Relaxed structures from a DFT study of O at the Σ5 (001) twist grain boundary in fcc Ir

They can include metastable forms and reference structures, such as a clean host or a free molecule. Learned potentials proposed many of the starting structures, and made any amorphous part.

A periodic cell (139 Ir and 1 O atoms), relaxed in r2SCAN with the first 20 atoms held:
140
Lattice="6.0794 6.0794 0 -6.0794 6.0794 0 -1.2228 -2.4329 27.4378" pbc="T T T"
Ir -0.001 0.001 0.864
Ir -0.001 6.08 0.864
Ir -1.23 2.445 1.172
Ir 1.23 3.635 1.172
Ir -2.444 4.85 1.172
Ir 3.635 4.849 1.172
Ir -3.634 7.31 1.171
Ir 2.445 7.31 1.171
Ir -1.23 8.524 1.172
Ir 1.23 9.714 1.172
Ir -1.815 -0.624 26.271
Ir -0.621 1.839 26.271
Ir -3.026 3.052 26.274
Ir 3.053 3.052 26.274
Ir -5.492 4.243 26.271
Ir 0.587 4.243 26.271
Ir -1.815 5.455 26.271
Ir -0.621 7.919 26.271
Ir -4.259 6.686 26.572
Ir 1.82 6.686 26.572
Ir 0.598 1.799 2.999
Ir -3.046 3.029 3.04
Ir 3.033 3.03 3.039
Ir -0.612 4.256 3.002
Ir -4.274 5.462 3.001
Ir 1.805 5.462 3.001
Ir -1.818 6.675 3.001
Ir 4.26 6.675 3.002
Ir 0.598 7.877 2.999
Ir -0.611 10.337 3.001
Ir -0.013 -0.023 4.938
Ir -1.22 2.411 4.942
Ir 1.191 3.621 4.939
Ir -2.448 4.853 4.94
Ir 3.63 4.852 4.938
Ir -0.013 6.055 4.938
Ir -3.657 7.262 4.936
Ir 2.419 7.262 4.938
Ir -1.219 8.49 4.938
Ir 1.191 9.702 4.937
Ir 0.602 1.788 6.859
Ir -3.063 3.002 6.861
Ir 3.019 3.004 6.86
Ir -0.641 4.225 6.859
Ir -4.282 5.428 6.856
Ir 1.802 5.424 6.863
Ir -1.836 6.669 6.864
Ir 4.236 6.666 6.86
Ir 0.599 7.865 6.859
Ir -0.646 10.299 6.854
Ir -0.033 -0.053 8.765
Ir -1.237 2.388 8.781
Ir 1.182 3.602 8.789
Ir -2.469 4.83 8.767
Ir 3.616 4.824 8.786
Ir -0.024 6.029 8.784
Ir -3.673 7.243 8.786
Ir 2.401 7.236 8.792
Ir -1.232 8.477 8.787
Ir 1.178 9.687 8.777
Ir -1.857 0.536 10.716
Ir 0.56 1.734 10.698
Ir -3.082 2.988 10.675
Ir 3.01 2.981 10.71
Ir -0.65 4.214 10.706
Ir -4.297 5.41 10.703
Ir 1.775 5.419 10.738
Ir -1.829 6.629 10.717
Ir 0.587 7.843 10.719
Ir -0.643 10.298 10.732
Ir -1.294 2.378 12.527
Ir 1.069 3.466 12.525
Ir -3.661 7.218 12.522
Ir -1.244 8.453 12.537
Ir -4.876 3.589 12.569
Ir -2.472 4.794 12.559
Ir 3.677 4.813 12.622
Ir 2.418 7.257 12.556
Ir -0.036 -0.049 12.848
Ir -0.032 6.042 12.828
O 2.393 3.821 13.909
Ir -3.019 3.08 14.605
Ir -0.526 1.887 14.884
Ir -5.472 4.323 14.907
Ir 0.685 4.351 14.921
Ir -1.77 5.548 14.869
Ir 4.314 5.594 14.91
Ir -4.235 6.719 14.871
Ir 1.836 6.751 14.928
Ir -0.58 7.969 14.863
Ir -2.397 1.293 16.73
Ir 1.282 2.48 16.723
Ir -1.181 3.712 16.705
Ir -3.625 4.905 16.719
Ir -2.411 7.368 16.689
Ir 1.245 8.568 16.736
Ir -1.223 9.784 16.702
Ir 0.037 0.068 16.768
Ir 2.48 4.919 16.767
Ir 0.027 6.143 16.763
Ir 3.068 3.079 18.643
Ir -1.803 -0.56 18.669
Ir -0.589 1.88 18.663
Ir -3.019 3.092 18.664
Ir -5.45 4.297 18.663
Ir 0.628 4.291 18.658
Ir -1.809 5.513 18.655
Ir -4.217 6.729 18.665
Ir 1.852 6.74 18.675
Ir -0.59 7.956 18.653
Ir 0.02 0.03 20.594
Ir -2.403 1.264 20.58
Ir -4.854 2.452 20.581
Ir 1.227 2.46 20.579
Ir -1.205 3.698 20.571
Ir -3.638 4.898 20.581
Ir 2.452 4.898 20.579
Ir 0.018 6.106 20.588
Ir -2.41 7.337 20.58
Ir -1.198 9.768 20.575
Ir -1.809 -0.573 22.505
Ir -0.6 1.841 22.504
Ir -3.042 3.067 22.498
Ir 3.04 3.067 22.495
Ir -5.45 4.277 22.507
Ir 0.628 4.277 22.502
Ir -1.813 5.506 22.505
Ir -4.244 6.713 22.51
Ir 1.837 6.71 22.508
Ir -0.598 7.916 22.502
Ir 0.016 0.014 24.449
Ir -2.44 1.227 24.442
Ir -4.857 2.433 24.44
Ir 1.221 2.438 24.439
Ir -1.215 3.657 24.401
Ir -3.645 4.885 24.442
Ir 2.437 4.886 24.439
Ir 0.016 6.091 24.449
Ir -2.442 7.307 24.442
Ir -1.215 9.735 24.399

A periodic cell (139 Ir and 1 O atoms), relaxed in r2SCAN with the first 20 atoms held:
140
Lattice="6.0794 6.0794 0 -6.0794 6.0794 0 -1.2228 -2.4329 27.4378" pbc="T T T"
Ir -0.001 0.001 0.864
Ir -0.001 6.08 0.864
Ir -1.23 2.445 1.172
Ir 1.23 3.635 1.172
Ir -2.444 4.85 1.172
Ir 3.635 4.849 1.172
Ir -3.634 7.31 1.171
Ir 2.445 7.31 1.171
Ir -1.23 8.524 1.172
Ir 1.23 9.714 1.172
Ir -1.815 -0.624 26.271
Ir -0.621 1.839 26.271
Ir -3.026 3.052 26.274
Ir 3.053 3.052 26.274
Ir -5.492 4.243 26.271
Ir 0.587 4.243 26.271
Ir -1.815 5.455 26.271
Ir -0.621 7.919 26.271
Ir -4.259 6.686 26.572
Ir 1.82 6.686 26.572
Ir 0.611 1.816 3.001
Ir -3.036 3.044 3.043
Ir 3.045 3.043 3.038
Ir -0.599 4.269 3.002
Ir -4.257 5.478 3.002
Ir 1.818 5.478 2.999
Ir -1.804 6.689 3.003
Ir 4.272 6.691 3
Ir 0.612 7.899 3.002
Ir -0.597 10.354 3
Ir 0.011 0.012 4.936
Ir -1.199 2.431 4.947
Ir 1.219 3.652 4.94
Ir -2.411 4.881 4.946
Ir 3.658 4.884 4.934
Ir 0.013 6.088 4.935
Ir -3.63 7.295 4.94
Ir 2.435 7.292 4.945
Ir -1.194 8.529 4.937
Ir 1.219 9.745 4.948
Ir 0.646 1.836 6.86
Ir -3.026 3.056 6.857
Ir 3.059 3.062 6.885
Ir -0.594 4.266 6.859
Ir -4.245 5.473 6.855
Ir 1.841 5.464 6.866
Ir -1.801 6.722 6.857
Ir 4.269 6.71 6.866
Ir 0.636 7.912 6.86
Ir -0.614 10.356 6.862
Ir 0.024 0.035 8.769
Ir -1.18 2.441 8.768
Ir 1.259 3.646 8.818
Ir -2.409 4.879 8.751
Ir 3.659 4.864 8.822
Ir 0.039 6.094 8.765
Ir -3.625 7.327 8.776
Ir 2.444 7.301 8.779
Ir -1.189 8.549 8.785
Ir 1.215 9.752 8.774
Ir -1.735 6.633 10.591
Ir -1.822 0.617 10.715
Ir 0.612 1.82 10.714
Ir -3.004 3.076 10.665
Ir -0.562 4.277 10.71
Ir -4.212 5.531 10.689
Ir 1.83 5.496 10.714
Ir 0.608 7.954 10.73
Ir -0.575 10.413 10.711
O -2.443 8.245 11.462
Ir -4.755 3.709 12.517
Ir 1.281 3.681 12.506
Ir -2.4 4.889 12.537
Ir 3.608 4.857 12.497
Ir -1.212 2.475 12.551
Ir -3.774 7.37 12.628
Ir 2.463 7.353 12.558
Ir -1.059 8.786 12.746
Ir 0 0.04 12.84
Ir 0.018 6.119 12.828
Ir -3.058 3.029 14.599
Ir 3.005 3.049 14.59
Ir -5.549 4.231 14.843
Ir -0.637 1.794 14.895
Ir 0.561 4.257 14.854
Ir -1.833 5.473 14.888
Ir 4.23 5.484 14.861
Ir -4.314 6.656 14.909
Ir 1.768 6.662 14.88
Ir -0.634 7.824 14.95
Ir -0.041 -0.034 16.746
Ir -2.464 1.206 16.717
Ir 1.194 2.414 16.722
Ir -1.253 3.628 16.716
Ir -3.683 4.824 16.706
Ir 2.399 4.834 16.715
Ir -2.475 7.273 16.743
Ir 1.202 8.494 16.722
Ir -1.269 9.712 16.713
Ir -0.025 6.033 16.774
Ir -0.632 1.812 18.655
Ir -3.068 3.019 18.651
Ir 3.008 3.02 18.654
Ir -5.499 4.228 18.654
Ir 0.586 4.22 18.666
Ir -1.863 5.454 18.661
Ir 4.215 5.457 18.655
Ir -4.28 6.663 18.665
Ir 1.807 6.667 18.664
Ir -0.631 7.899 18.653
Ir -0.023 -0.022 20.588
Ir -2.447 1.211 20.58
Ir -4.891 2.41 20.581
Ir 1.188 2.407 20.582
Ir -1.238 3.64 20.574
Ir -3.67 4.849 20.579
Ir 2.41 4.851 20.582
Ir -0.023 6.059 20.584
Ir -2.448 7.291 20.581
Ir -1.238 9.721 20.573
Ir -1.839 -0.607 22.502
Ir -0.627 1.804 22.506
Ir -3.066 3.033 22.497
Ir 3.013 3.034 22.497
Ir -5.476 4.242 22.503
Ir 0.604 4.243 22.504
Ir -1.838 5.472 22.502
Ir -4.271 6.678 22.509
Ir 1.808 6.679 22.507
Ir -0.627 7.884 22.502
Ir 0.002 -0.004 24.445
Ir -2.455 1.211 24.444
Ir -4.871 2.418 24.44
Ir 1.209 2.418 24.441
Ir -1.227 3.642 24.399
Ir -3.657 4.867 24.439
Ir 2.422 4.869 24.439
Ir 0.001 6.076 24.444
Ir -2.455 7.29 24.443
Ir -1.227 9.721 24.399

A periodic cell (140 Ir and 1 O atoms), relaxed in r2SCAN with the first 20 atoms held:
141
Lattice="6.0794 6.0794 0 -6.0794 6.0794 0 -1.2228 -2.4329 27.4378" pbc="T T T"
Ir -0.001 0.001 0.864
Ir -0.001 6.08 0.864
Ir -1.23 2.445 1.172
Ir 1.23 3.635 1.172
Ir -2.444 4.85 1.172
Ir 3.635 4.849 1.172
Ir -3.634 7.31 1.171
Ir 2.445 7.31 1.171
Ir -1.23 8.524 1.172
Ir 1.23 9.714 1.172
Ir -1.815 -0.624 26.271
Ir -0.621 1.839 26.271
Ir -3.026 3.052 26.274
Ir 3.053 3.052 26.274
Ir -5.492 4.243 26.271
Ir 0.587 4.243 26.271
Ir -1.815 5.455 26.271
Ir -0.621 7.919 26.271
Ir -4.259 6.686 26.572
Ir 1.82 6.686 26.572
Ir 0.602 1.798 2.993
Ir -3.043 3.027 3.031
Ir 3.038 3.029 3.032
Ir -0.606 4.258 2.994
Ir -4.273 5.462 2.995
Ir 1.811 5.462 2.996
Ir -1.815 6.675 2.994
Ir 4.268 6.675 2.992
Ir 0.604 7.875 2.993
Ir -0.606 10.335 2.998
Ir -0.004 -0.023 4.929
Ir -1.208 2.41 4.934
Ir 1.204 3.621 4.924
Ir -2.442 4.845 4.92
Ir 3.643 4.856 4.923
Ir -0.01 6.056 4.922
Ir -3.65 7.259 4.926
Ir 2.43 7.259 4.933
Ir -1.209 8.491 4.929
Ir 1.201 9.697 4.927
Ir 0.611 1.784 6.84
Ir -3.044 3.004 6.847
Ir 3.034 3.006 6.841
Ir -0.624 4.222 6.839
Ir -4.264 5.417 6.845
Ir 1.811 5.424 6.842
Ir -1.829 6.657 6.832
Ir 4.247 6.667 6.849
Ir 0.616 7.864 6.842
Ir -0.628 10.305 6.846
Ir 3.621 4.836 8.747
Ir -3.656 7.253 8.736
Ir -1.212 8.443 8.744
Ir -0.001 -0.048 8.766
Ir -1.213 2.385 8.784
Ir 1.187 3.604 8.756
Ir -2.424 4.812 8.754
Ir -0.009 6.021 8.756
Ir 2.417 7.245 8.778
Ir 1.2 9.678 8.778
Ir -4.127 5.49 10.616
Ir -0.766 10.209 10.6
Ir -1.803 0.536 10.709
Ir 0.591 1.756 10.718
Ir -3.075 2.991 10.708
Ir 2.99 2.959 10.662
Ir -0.621 4.219 10.718
Ir 1.81 5.398 10.691
Ir -1.795 6.634 10.696
Ir 0.6 7.838 10.713
O -5.483 4.782 11.906
Ir -1.277 2.431 12.546
Ir 2.48 7.12 12.506
Ir -1.275 8.431 12.529
Ir 1.213 3.591 12.562
Ir -2.461 4.796 12.572
Ir 3.637 4.76 12.567
Ir -3.657 7.266 12.554
Ir -4.782 3.199 12.893
Ir -0.03 6.012 12.854
Ir -0.125 0.196 13.03
Ir 3.038 3.077 14.608
Ir -2.961 3.1 14.733
Ir 0.606 4.319 14.903
Ir -1.799 5.544 14.897
Ir 4.256 5.534 14.922
Ir -4.265 6.724 14.925
Ir 1.821 6.725 14.904
Ir -0.548 7.963 14.875
Ir -0.588 1.886 14.952
Ir -5.483 4.374 14.965
Ir 2.425 4.91 16.743
Ir -2.418 7.367 16.727
Ir 1.246 8.561 16.749
Ir -1.222 9.777 16.738
Ir -0.002 0.079 16.81
Ir -2.434 1.285 16.757
Ir 1.238 2.495 16.753
Ir -1.216 3.731 16.768
Ir -3.632 4.926 16.766
Ir 0.01 6.143 16.776
Ir -1.831 -0.565 18.679
Ir -0.608 1.893 18.693
Ir -3.036 3.091 18.683
Ir 3.048 3.086 18.668
Ir -5.471 4.292 18.679
Ir 0.617 4.298 18.693
Ir -1.826 5.533 18.688
Ir -4.239 6.734 18.687
Ir 1.839 6.729 18.685
Ir -0.599 7.961 18.673
Ir 0.006 0.029 20.6
Ir -2.424 1.26 20.599
Ir -4.867 2.455 20.599
Ir 1.213 2.463 20.601
Ir -1.216 3.694 20.595
Ir -3.646 4.901 20.599
Ir 2.439 4.9 20.601
Ir 0.006 6.109 20.608
Ir -2.425 7.341 20.598
Ir -1.211 9.766 20.592
Ir -1.819 -0.574 22.514
Ir -0.61 1.838 22.514
Ir -3.051 3.068 22.51
Ir 3.03 3.068 22.511
Ir -5.46 4.277 22.515
Ir 0.621 4.277 22.518
Ir -1.822 5.507 22.517
Ir -4.254 6.713 22.521
Ir 1.827 6.712 22.521
Ir -0.61 7.918 22.517
Ir -2.446 1.227 24.449
Ir -4.862 2.434 24.446
Ir 1.217 2.435 24.447
Ir -1.219 3.657 24.407
Ir -3.649 4.886 24.447
Ir -1.219 9.737 24.407
Ir 0.013 0.014 24.451
Ir 2.43 4.889 24.45
Ir 0.01 6.092 24.452
Ir -2.448 7.307 24.451

A slab (140 Ir and 1 O atoms), relaxed in r2SCAN with the first 20 atoms held:
141
Lattice="6.0794 6.0794 0 -6.0794 6.0794 0 0 0 38.07" pbc="T T F"
Ir -0.622 1.843 17.868
Ir -3.026 3.053 17.868
Ir 3.053 3.053 17.868
Ir 0.588 4.247 17.868
Ir -1.816 5.457 17.868
Ir 4.263 5.458 17.868
Ir -0.622 7.922 17.868
Ir 0.588 10.327 17.868
Ir -4.258 6.689 18.172
Ir 1.821 6.69 18.172
Ir -1.219 3.65 19.899
Ir -1.219 9.73 19.899
Ir 0.013 1.208 20.204
Ir 2.418 2.418 20.204
Ir -4.856 4.882 20.204
Ir 1.223 4.883 20.204
Ir -2.451 6.092 20.204
Ir 3.628 6.093 20.204
Ir 0.013 7.287 20.204
Ir 2.418 8.497 20.204
O -4.873 5.477 5.13
Ir -4.227 6.772 6.377
Ir 0.573 10.256 6.378
Ir -0.644 1.854 6.508
Ir -3.013 3.019 6.508
Ir 3.027 3.051 6.5
Ir 0.603 4.261 6.511
Ir -1.783 5.46 6.504
Ir 4.205 5.488 6.504
Ir 1.82 6.687 6.509
Ir -0.602 7.898 6.5
Ir 1.223 2.412 8.302
Ir -1.215 3.658 8.336
Ir -3.65 4.869 8.301
Ir 2.425 4.858 8.335
Ir -0.004 6.093 8.335
Ir 6.072 6.082 8.299
Ir -2.455 7.291 8.289
Ir 3.638 7.289 8.338
Ir 1.205 8.536 8.302
Ir -1.2 9.735 8.287
Ir -0.604 1.825 10.243
Ir -1.835 5.48 10.244
Ir 4.259 5.47 10.243
Ir 3.027 9.123 10.243
Ir 0.604 10.342 10.244
Ir 3.033 3.04 10.255
Ir 0.603 4.263 10.257
Ir -4.26 6.687 10.251
Ir 1.821 6.686 10.262
Ir -0.609 7.908 10.255
Ir 1.207 2.433 12.18
Ir -1.221 3.646 12.169
Ir -3.646 4.868 12.18
Ir 2.441 4.871 12.179
Ir -0.009 6.073 12.179
Ir -2.437 7.305 12.179
Ir 3.643 7.31 12.177
Ir 1.204 8.514 12.18
Ir -1.22 9.731 12.171
Ir -0.001 12.154 12.179
Ir -0.611 1.819 14.095
Ir 3.025 3.049 14.094
Ir 0.614 4.256 14.096
Ir -1.827 5.482 14.098
Ir 4.256 5.486 14.098
Ir -4.259 6.691 14.1
Ir 1.821 6.69 14.101
Ir -0.614 7.893 14.095
Ir 3.023 9.123 14.095
Ir 0.615 10.334 14.095
Ir 1.215 2.423 16.036
Ir -1.22 3.649 15.996
Ir -3.652 4.876 16.035
Ir 2.427 4.876 16.035
Ir -6.072 6.084 16.036
Ir 0.008 6.083 16.035
Ir -2.447 7.297 16.037
Ir 3.633 7.297 16.037
Ir 1.212 8.504 16.035
Ir -1.22 9.729 15.995
Ir -1.825 1.838 22.036
Ir 0.594 3.042 22.036
Ir -3.033 4.258 22.036
Ir 3.046 4.258 22.036
Ir -0.613 5.462 22.036
Ir -1.825 7.918 22.036
Ir 0.595 9.122 22.036
Ir -0.613 11.542 22.036
Ir -4.259 6.69 22.077
Ir 1.821 6.69 22.077
Ir -0.014 1.216 23.976
Ir 2.426 2.444 23.976
Ir -1.219 3.65 23.971
Ir 1.215 4.856 23.976
Ir -2.424 6.085 23.976
Ir 3.655 6.085 23.976
Ir -0.014 7.295 23.976
Ir 2.426 8.524 23.976
Ir -1.219 9.73 23.971
Ir 1.215 10.935 23.976
Ir 0.604 3.035 25.891
Ir -3.042 4.265 25.891
Ir 3.038 4.265 25.891
Ir -0.604 5.473 25.892
Ir -4.259 6.69 25.9
Ir 1.82 6.69 25.899
Ir -1.834 7.907 25.892
Ir 4.245 7.907 25.892
Ir 0.604 9.114 25.891
Ir -0.604 11.552 25.892
Ir -0.004 1.219 27.822
Ir 2.429 2.435 27.821
Ir -1.219 3.65 27.815
Ir 1.212 4.866 27.821
Ir -2.435 6.082 27.822
Ir 3.645 6.082 27.822
Ir -0.004 7.298 27.822
Ir 2.429 8.514 27.821
Ir -1.219 9.73 27.815
Ir 1.212 10.945 27.821
Ir -1.825 1.826 29.761
Ir 0.604 3.044 29.76
Ir -3.042 4.256 29.76
Ir 3.037 4.256 29.76
Ir -0.613 5.474 29.761
Ir 5.466 5.474 29.761
Ir -4.259 6.69 29.762
Ir 1.82 6.69 29.762
Ir -1.825 7.906 29.761
Ir 0.604 9.124 29.76
Ir -0.003 1.218 31.577
Ir 2.428 2.434 31.576
Ir -1.219 3.65 31.578
Ir -4.866 4.866 31.576
Ir 1.213 4.866 31.576
Ir -2.436 6.082 31.577
Ir 3.644 6.082 31.577
Ir -0.002 7.297 31.577
Ir 2.428 8.514 31.576
Ir -1.219 9.73 31.578

A slab (140 Ir and 1 O atoms), relaxed in r2SCAN with the first 20 atoms held:
141
Lattice="6.0794 6.0794 0 -6.0794 6.0794 0 0 0 38.07" pbc="T T F"
Ir -0.622 1.843 17.868
Ir -3.026 3.053 17.868
Ir 3.053 3.053 17.868
Ir 0.588 4.247 17.868
Ir -1.816 5.457 17.868
Ir 4.263 5.458 17.868
Ir -0.622 7.922 17.868
Ir 0.588 10.327 17.868
Ir -4.258 6.689 18.172
Ir 1.821 6.69 18.172
Ir -1.219 3.65 19.899
Ir -1.219 9.73 19.899
Ir 0.013 1.208 20.204
Ir 2.418 2.418 20.204
Ir -4.856 4.882 20.204
Ir 1.223 4.883 20.204
Ir -2.451 6.092 20.204
Ir 3.628 6.093 20.204
Ir 0.013 7.287 20.204
Ir 2.418 8.497 20.204
Ir -0.611 1.827 6.495
Ir -3.043 3.043 6.495
Ir 3.036 3.043 6.495
Ir 0.605 4.257 6.495
Ir -1.827 5.473 6.495
Ir 4.252 5.473 6.495
Ir -4.259 6.69 6.493
Ir 1.821 6.69 6.493
Ir -0.611 7.906 6.495
Ir 0.605 10.336 6.495
Ir -0.003 0.004 8.31
Ir 1.215 2.434 8.31
Ir -1.219 3.65 8.308
Ir -3.653 4.866 8.31
Ir 2.426 4.866 8.31
Ir -0.003 6.084 8.31
Ir -2.435 7.296 8.31
Ir 3.644 7.296 8.31
Ir 1.215 8.513 8.31
Ir -1.219 9.729 8.308
Ir -0.611 1.826 10.249
Ir 3.037 3.041 10.249
Ir 0.605 4.258 10.249
Ir -1.827 5.474 10.249
Ir 4.252 5.474 10.249
Ir -0.611 7.905 10.249
Ir 3.037 9.121 10.249
Ir 0.605 10.338 10.249
Ir -4.259 6.69 10.255
Ir 1.821 6.69 10.255
Ir 1.206 2.433 12.179
Ir -1.219 3.65 12.172
Ir -3.644 4.867 12.179
Ir 2.435 4.867 12.179
Ir -0.002 6.075 12.179
Ir -2.437 7.305 12.179
Ir 3.643 7.305 12.179
Ir 1.206 8.512 12.179
Ir -1.219 9.729 12.172
Ir -0.002 12.154 12.179
Ir -0.613 1.816 14.096
Ir 3.025 3.045 14.095
Ir 0.616 4.255 14.095
Ir -1.825 5.484 14.096
Ir 4.254 5.484 14.096
Ir -4.259 6.69 14.1
Ir 1.821 6.69 14.1
Ir -0.613 7.896 14.096
Ir 3.026 9.125 14.095
Ir 0.616 10.334 14.095
Ir 1.214 2.424 16.035
Ir -1.219 3.65 15.995
Ir -3.652 4.876 16.035
Ir 2.427 4.877 16.035
Ir -6.071 6.083 16.036
Ir 0.008 6.083 16.036
Ir -2.446 7.296 16.036
Ir 3.633 7.297 16.035
Ir 1.214 8.503 16.035
Ir -1.219 9.729 15.995
Ir -1.825 1.839 22.036
Ir 0.594 3.042 22.036
Ir -3.033 4.258 22.035
Ir 3.047 4.259 22.035
Ir -0.611 5.463 22.036
Ir -1.825 7.917 22.036
Ir 0.595 9.123 22.037
Ir -0.614 11.541 22.035
Ir -4.259 6.689 22.075
Ir 1.821 6.69 22.076
Ir -0.012 1.216 23.976
Ir 2.428 2.443 23.973
Ir -1.219 3.65 23.971
Ir 1.215 4.853 23.977
Ir -2.422 6.084 23.976
Ir 3.656 6.088 23.978
Ir -0.012 7.295 23.976
Ir 2.425 8.527 23.973
Ir -1.22 9.731 23.971
Ir 1.214 10.938 23.976
Ir 0.611 3.033 25.891
Ir -3.042 4.271 25.893
Ir 3.038 4.265 25.891
Ir -0.602 5.474 25.891
Ir -4.257 6.685 25.902
Ir 1.822 6.692 25.9
Ir -1.832 7.908 25.891
Ir 4.239 7.911 25.892
Ir 0.603 9.115 25.891
Ir -0.604 11.551 25.891
Ir -0.002 1.224 27.813
Ir 2.437 2.44 27.827
Ir -1.219 3.646 27.807
Ir 1.209 4.869 27.815
Ir -2.426 6.084 27.827
Ir 3.65 6.08 27.816
Ir -0.003 7.301 27.825
Ir 2.423 8.511 27.827
Ir -1.218 9.728 27.818
Ir 1.206 10.945 27.826
Ir 0.605 3.053 29.734
Ir -3.035 4.251 29.733
Ir -4.264 6.697 29.735
Ir 4.256 7.899 29.734
Ir 3.059 4.25 29.778
Ir -0.603 5.499 29.77
Ir 1.801 6.698 29.78
Ir -1.828 7.909 29.77
Ir 0.61 9.122 29.77
Ir -0.621 11.53 29.768
Ir -0.002 1.223 31.561
Ir 2.382 2.42 31.568
Ir -1.218 3.646 31.562
Ir -4.832 4.892 31.564
Ir 1.206 4.859 31.568
Ir -2.468 6.059 31.564
Ir 3.654 6.09 31.568
Ir 2.476 8.529 31.567
Ir 0.033 7.212 31.695
Ir -1.252 9.817 31.696
O -0.606 8.517 32.936

A slab (139 Ir and 1 O atoms), relaxed in r2SCAN with the first 20 atoms held:
140
Lattice="6.0794 6.0794 0 -6.0794 6.0794 0 0 0 38.07" pbc="T T F"
Ir -0.622 1.843 17.868
Ir -3.026 3.053 17.868
Ir 3.053 3.053 17.868
Ir 0.588 4.247 17.868
Ir -1.816 5.457 17.868
Ir 4.263 5.458 17.868
Ir -0.622 7.922 17.868
Ir 0.588 10.327 17.868
Ir -4.258 6.689 18.172
Ir 1.821 6.69 18.172
Ir -1.219 3.65 19.899
Ir -1.219 9.73 19.899
Ir 0.013 1.208 20.204
Ir 2.418 2.418 20.204
Ir -4.856 4.882 20.204
Ir 1.223 4.883 20.204
Ir -2.451 6.092 20.204
Ir 3.628 6.093 20.204
Ir 0.013 7.287 20.204
Ir 2.418 8.497 20.204
O 5.894 5.992 5.461
Ir -0.573 1.747 6.48
Ir -3.053 3.074 6.515
Ir 3.048 3.09 6.525
Ir 0.63 4.229 6.517
Ir -1.771 5.459 6.519
Ir 4.238 5.479 6.465
Ir 1.816 6.687 6.522
Ir -0.634 7.895 6.519
Ir 0.617 10.433 6.466
Ir 1.23 2.395 8.293
Ir -1.202 3.613 8.3
Ir -3.658 4.908 8.286
Ir 2.439 4.868 8.335
Ir -0.001 6.078 8.338
Ir -2.475 7.281 8.278
Ir 3.634 7.303 8.34
Ir 1.205 8.55 8.293
Ir -1.216 9.722 8.34
Ir -6.058 6.092 8.388
Ir -3.038 3.041 10.243
Ir -1.837 5.483 10.249
Ir -4.248 6.691 10.243
Ir -0.599 7.909 10.242
Ir -3.041 9.116 10.239
Ir -0.607 1.828 10.252
Ir 0.582 4.252 10.262
Ir 4.25 5.472 10.264
Ir 1.825 6.676 10.251
Ir 0.612 10.339 10.252
Ir 1.208 2.434 12.181
Ir -1.222 3.652 12.174
Ir -3.645 4.863 12.183
Ir 2.445 4.871 12.173
Ir 0.002 6.065 12.171
Ir -2.437 7.3 12.175
Ir 3.64 7.319 12.177
Ir 1.196 8.506 12.175
Ir -1.216 9.728 12.171
Ir 0 12.155 12.184
Ir -0.615 1.819 14.1
Ir 3.03 3.046 14.087
Ir 0.617 4.252 14.099
Ir -1.825 5.484 14.1
Ir 4.255 5.485 14.098
Ir -4.258 6.692 14.102
Ir 1.821 6.687 14.1
Ir -0.611 7.894 14.097
Ir 3.022 9.125 14.093
Ir 0.615 10.333 14.098
Ir 1.216 2.425 16.034
Ir -1.221 3.65 16
Ir -3.653 4.876 16.035
Ir 2.429 4.878 16.035
Ir -6.072 6.083 16.033
Ir 0.009 6.081 16.035
Ir -2.445 7.297 16.037
Ir 3.632 7.298 16.035
Ir 1.213 8.501 16.038
Ir -1.221 9.729 15.998
Ir -1.826 1.838 22.036
Ir 0.595 3.042 22.036
Ir -3.033 4.258 22.036
Ir 3.046 4.258 22.037
Ir -0.613 5.462 22.036
Ir -1.826 7.917 22.036
Ir 0.595 9.122 22.036
Ir -0.613 11.542 22.036
Ir -4.259 6.69 22.077
Ir 1.82 6.69 22.078
Ir -0.014 1.216 23.976
Ir 2.426 2.444 23.976
Ir -1.219 3.65 23.972
Ir 1.215 4.856 23.976
Ir -2.425 6.085 23.977
Ir 3.655 6.085 23.976
Ir -0.014 7.295 23.976
Ir 2.426 8.524 23.976
Ir -1.219 9.73 23.971
Ir 1.215 10.936 23.976
Ir 0.604 3.035 25.891
Ir -3.042 4.265 25.891
Ir 3.037 4.265 25.891
Ir -0.604 5.473 25.892
Ir -4.259 6.69 25.9
Ir 1.821 6.69 25.9
Ir -1.834 7.907 25.892
Ir 4.245 7.907 25.892
Ir 0.604 9.115 25.892
Ir -0.604 11.552 25.892
Ir -0.004 1.219 27.822
Ir 2.429 2.435 27.821
Ir -1.219 3.65 27.816
Ir 1.212 4.866 27.821
Ir -2.435 6.082 27.822
Ir 3.645 6.082 27.822
Ir -0.004 7.298 27.822
Ir 2.429 8.514 27.821
Ir -1.219 9.73 27.816
Ir 1.212 10.945 27.821
Ir -1.825 1.827 29.761
Ir 0.604 3.044 29.761
Ir -3.042 4.256 29.761
Ir 3.037 4.256 29.761
Ir -0.613 5.474 29.761
Ir 5.466 5.474 29.761
Ir -4.259 6.69 29.762
Ir 1.821 6.69 29.762
Ir -1.825 7.906 29.761
Ir 0.604 9.124 29.761
Ir -0.003 1.218 31.578
Ir 2.428 2.434 31.577
Ir -1.219 3.65 31.579
Ir -4.866 4.866 31.577
Ir 1.213 4.866 31.577
Ir -2.436 6.083 31.578
Ir 3.644 6.083 31.578
Ir -0.003 7.298 31.578
Ir 2.428 8.514 31.577
Ir -1.219 9.73 31.579
